Relaxed crystal structures

Sc2TeSe2 (Fddd), relaxed in r2SCAN:
{"group": "Fddd", "origin": 2, "cell": {"a": 7.808, "b": 11.554, "c": 23.41}, "sites": [["Sc", "16g", 0.125, 0.125, 0.0379], ["Sc", "16g", 0.125, 0.125, 0.3767], ["Te", "16e", 0.3905, 0.125, 0.125], ["Se", "32h", 0.1188, 0.3609, 0.2053]]}

ZrSe5 (Cmcm), no spin, relaxed in r2SCAN:
{"group": "Cmcm", "cell": {"a": 3.72, "b": 14.311, "c": 12.471}, "sites": [["Zr", "4c", 0, 0.178, 0.25], ["Se", "4c", 0, 0.8185, 0.25], ["Se", "8f", 0, 0.2804, 0.0601], ["Se", "8f", 0, 0.4355, 0.6552]]}

ScSe5 (P21/c), relaxed in r2SCAN:
{"group": "P2_1/c", "cell": {"a": 7.752, "b": 11.268, "c": 7.447, "beta": 87.3}, "sites": [["Sc", "4e", -0.0299, 0.1955, 0.1618], ["Se", "4e", 0.1208, -0.0282, 0.0823], ["Se", "4e", 0.1992, 0.2927, -0.0751], ["Se", "4e", 0.4507, 0.3244, 0.365], ["Se", "4e", 0.6248, 0.1608, 0.2666], ["Se", "4e", 0.8318, 0.1076, 0.4822]]}

ScGeSe3 (Cmc21), relaxed in r2SCAN:
{"group": "Cmc2_1", "cell": {"a": 3.786, "b": 19.498, "c": 6.738}, "sites": [["Sc", "4a", 0, 0.1697, 0], ["Ge", "4a", 0, 0.3532, -0.0039], ["Se", "4a", 0, 0.0852, 0.3279], ["Se", "4a", 0, 0.2526, 0.679], ["Se", "4a", 0, 0.4066, 0.33]]}
